Relaxed surfaces of V2Mn3As3 (P63/mcm)

Miller indices refer to the conventional cell with roughly a = 7.2 Å, c = 5.1 Å. A slab's termination, or an adsorbate's site, needn't be the most stable one. Unless it was free, the lattice is the bulk crystal's, which may come from another functional.

A (10-10) slab (12 As, 12 Mn and 8 V atoms, net moment 38.2 μB), relaxed in r2SCAN+rVV10:
32
Lattice="5.2108 0 0 0 7.2641 0 0 0 27.1419" pbc="T T F"
Mn 1.303 4.135 7.273
As 3.908 4.328 7.284
Mn 1.303 1.185 8.889
Mn 3.908 6.169 8.931
As 3.908 1.379 9.315
As 1.303 5.932 9.443
V 2.618 3.618 9.484
V 5.198 3.618 9.484
As 1.303 2.242 11.209
As 3.908 5.004 11.22
V 2.614 7.251 11.435
V 5.202 7.251 11.435
Mn 3.908 2.606 11.838
Mn 1.303 4.621 11.897
As 3.908 0.855 13.564
Mn 1.303 1.742 13.571
Mn 3.908 5.522 13.571
As 1.303 6.409 13.577
Mn 3.908 2.643 15.244
Mn 1.303 4.659 15.304
V 0.009 0.013 15.707
V 2.596 0.013 15.707
As 1.303 2.26 15.922
As 3.908 5.022 15.933
As 3.908 1.333 17.699
V 0.013 3.646 17.657
V 2.592 3.646 17.657
As 1.303 5.886 17.827
Mn 1.303 1.095 18.211
Mn 3.908 6.079 18.253
As 1.303 2.936 19.857
Mn 3.908 3.129 19.869

A (10-10) slab (12 As, 12 Mn and 8 V atoms, net moment 35.3 μB), relaxed in r2SCAN+rVV10:
32
Lattice="5.2108 0 0 0 7.2641 0 0 0 25.7223" pbc="T T F"
As 3.908 1.571 7.075
As 1.303 5.694 7.075
Mn 1.303 0.939 7.826
Mn 3.908 6.325 7.826
V 0 3.632 7.86
V 2.605 3.632 7.86
Mn 3.908 1.679 9.632
Mn 1.303 5.586 9.632
As 1.303 2.664 9.75
As 3.908 4.6 9.75
Mn 1.303 0.859 11.331
Mn 3.908 6.405 11.331
V 0 3.632 11.775
V 2.605 3.632 11.775
As 3.908 1.427 12.13
As 1.303 5.838 12.13
As 1.303 2.206 13.593
As 3.908 5.059 13.593
V 0 0 13.947
V 2.605 0 13.947
Mn 3.908 2.773 14.391
Mn 1.303 4.492 14.391
As 3.908 0.968 15.972
As 1.303 6.296 15.972
Mn 1.303 1.953 16.091
Mn 3.908 5.311 16.091
V 0 0 17.862
V 2.605 0 17.862
Mn 3.908 2.693 17.897
Mn 1.303 4.571 17.897
As 1.303 2.061 18.647
As 3.908 5.203 18.647

A (0001) slab (18 As, 18 Mn and 12 V atoms, net moment 53.8 μB), relaxed in r2SCAN+rVV10 with the first 18 atoms held:
48
Lattice="7.2641 0 0 -3.6321 6.2909 0 0 0 30.1923" pbc="T T F"
V 3.632 2.097 12.491
V 0 4.194 12.491
As 2.812 0 13.793
Mn 5.497 0 13.793
Mn 0.884 1.53 13.793
As -1.406 2.436 13.793
As 2.226 3.855 13.793
Mn -2.748 4.76 13.793
V 3.632 2.097 15.096
V 0 4.194 15.096
Mn 1.767 0 16.399
As 4.452 0 16.399
Mn -0.884 1.53 16.399
As 1.406 2.436 16.399
As -2.226 3.855 16.399
Mn 2.748 4.76 16.399
V 3.632 2.097 17.702
V 0 4.194 17.702
V 0 4.194 7.472
As 2.736 0.038 8.102
As 5.863 2.351 8.102
As 2.297 3.902 8.102
Mn 0.952 1.696 8.765
Mn -2.639 4.619 8.765
Mn 1.687 6.267 8.765
V 3.632 2.097 9.573
V 0 4.194 9.851
As 4.378 0.023 11.12
As 1.463 2.488 11.12
As 5.055 3.78 11.12
Mn -0.837 1.482 11.29
Mn 2.768 4.825 11.29
Mn -1.93 6.275 11.29
Mn 5.562 0.016 18.902
Mn 0.865 1.466 18.902
Mn 4.469 4.809 18.902
As -1.423 2.511 19.072
As 2.169 3.803 19.072
As -0.746 6.268 19.072
V 3.632 2.097 20.341
V 0 4.194 20.619
Mn 1.945 0.024 21.428
Mn 6.271 1.672 21.428
Mn 2.68 4.595 21.428
As 1.335 2.389 22.09
As -2.231 3.94 22.09
As 0.896 6.253 22.09
V 3.632 2.097 22.72

A (10-12) slab (30 As, 30 Mn and 20 V atoms, net moment 88.3 μB), relaxed in r2SCAN+rVV10 with the first 28 atoms held:
80
Lattice="7.2641 0 0 0 13.6182 0 0 0 26.0524" pbc="T T F"
V 3.632 2.934 11.02
V 0 9.743 11.02
Mn 4.516 5.894 11.205
Mn 6.381 12.703 11.205
As 2.226 5.057 11.551
As 1.406 11.866 11.551
As 5.858 3.746 12.094
As 5.038 10.555 12.094
Mn 0.884 2.909 12.441
Mn 2.748 9.718 12.441
V 0 5.869 12.625
V 3.632 12.678 12.625
As 2.812 1.495 13.026
Mn 5.497 1.495 13.026
As 0.82 8.304 13.026
Mn 5.399 8.304 13.026
V 3.632 3.931 13.427
V 0 10.74 13.427
Mn 0.884 0.081 13.612
Mn 2.748 6.89 13.612
As 5.038 6.054 13.958
As 5.858 12.863 13.958
As 1.406 4.743 14.501
As 2.226 11.552 14.501
Mn 6.381 3.906 14.848
Mn 4.516 10.715 14.848
V 3.632 0.056 15.032
V 0 6.866 15.032
As 5.974 1.535 7.141
As 4.922 8.344 7.141
As 0.758 5.986 7.693
As 2.874 12.795 7.693
V 7.127 3.643 7.926
V 3.769 10.452 7.926
Mn 0.895 0.726 7.996
Mn 2.738 7.535 7.996
Mn 5.523 6.314 8.433
Mn 5.373 13.124 8.433
V 3.717 1.611 8.467
V 7.179 8.42 8.467
As 4.894 3.961 8.94
As 6.002 10.77 8.94
Mn 2.587 4.915 9.073
Mn 1.045 11.724 9.073
As 1.535 2.66 9.472
As 2.097 9.469 9.472
Mn 6.394 1.968 10.081
Mn 4.502 8.777 10.081
V 7.26 4.842 10.19
V 3.636 11.651 10.19
As 4.408 0.468 10.608
As 6.488 7.277 10.608
Mn 1.743 0.586 10.83
Mn 1.889 7.395 10.83
Mn 1.743 2.405 15.223
Mn 1.889 9.214 15.223
As 4.408 2.523 15.445
As 6.488 9.332 15.445
V 3.636 4.958 15.862
V 7.26 11.767 15.862
Mn 6.394 1.023 15.971
Mn 4.502 7.832 15.971
As 1.535 0.331 16.581
As 2.097 7.14 16.581
Mn 1.045 4.885 16.98
Mn 2.587 11.694 16.98
As 6.002 5.839 17.113
As 4.894 12.648 17.113
V 3.717 1.38 17.586
Mn 5.373 3.485 17.619
V 7.179 8.189 17.586
Mn 5.523 10.294 17.619
Mn 0.895 2.265 18.057
V 3.769 6.157 18.126
Mn 2.738 9.074 18.057
V 7.127 12.966 18.126
As 2.874 3.814 18.359
As 0.758 10.623 18.359
As 5.974 1.456 18.911
As 4.922 8.265 18.911

A (11-22) slab (30 As, 30 Mn and 20 V atoms, net moment 86.2 μB), relaxed in r2SCAN+rVV10:
80
Lattice="8.9398 0 0 0 12.5819 0 0 0 24.1898" pbc="T T F"
As 8.761 0 7.094
As 8.102 3.864 7.389
As 8.102 8.718 7.389
Mn 4.488 1.598 7.642
As 3.041 3.787 7.601
As 3.041 8.795 7.601
Mn 4.488 10.984 7.642
V 1.071 2.129 7.781
V 1.071 10.453 7.781
V 5.611 4.019 7.941
V 5.611 8.563 7.941
As 2.629 0 8.105
Mn 8.168 6.291 8.055
Mn 3.43 6.291 8.294
Mn 7.346 1.548 8.453
Mn 7.346 11.034 8.453
As 5.838 6.291 9.052
Mn 1.315 4.693 9.264
Mn 1.315 7.889 9.264
As 5.458 2.458 9.825
As 5.458 10.124 9.825
Mn 0.627 0 9.911
V 2.879 2.1 9.866
V 2.879 10.482 9.866
V 7.364 4.234 9.974
V 7.364 8.348 9.974
Mn 5.337 0 10.084
As 0.287 2.457 10.168
As 0.287 10.124 10.168
As 8.77 6.291 10.58
Mn 4.581 4.846 10.681
Mn 4.581 7.736 10.681
As 3.03 0 11.388
Mn 7.479 1.517 11.633
Mn 7.479 11.065 11.633
Mn 2.2 6.291 11.682
As 2.562 3.869 11.758
As 2.562 8.713 11.758
V 4.47 2.082 12.095
V 0 4.184 12.095
V 0 8.398 12.095
V 4.47 10.5 12.095
As 6.378 3.869 12.432
As 6.378 8.713 12.432
Mn 6.74 6.291 12.508
Mn 1.461 1.517 12.556
Mn 1.461 11.065 12.556
As 5.91 0 12.802
Mn 4.359 4.846 13.509
Mn 4.359 7.736 13.509
As 0.17 6.291 13.61
As 8.653 2.457 14.021
As 8.653 10.124 14.021
Mn 3.603 0 14.106
V 1.576 4.234 14.216
V 1.576 8.348 14.216
Mn 8.313 0 14.279
V 6.06 2.1 14.324
V 6.06 10.482 14.324
As 3.482 2.458 14.365
As 3.482 10.124 14.365
Mn 7.625 4.693 14.926
Mn 7.625 7.889 14.926
As 3.102 6.291 15.138
Mn 1.594 1.548 15.737
Mn 1.594 11.034 15.737
Mn 5.51 6.291 15.895
As 6.311 0 16.085
Mn 0.772 6.291 16.135
V 3.329 4.019 16.249
V 3.329 8.563 16.249
V 7.869 2.129 16.408
V 7.869 10.453 16.408
Mn 4.452 1.598 16.548
Mn 4.452 10.984 16.548
As 5.898 3.787 16.589
As 5.898 8.795 16.589
As 0.837 3.864 16.8
As 0.837 8.718 16.8
As 0.179 0 17.095
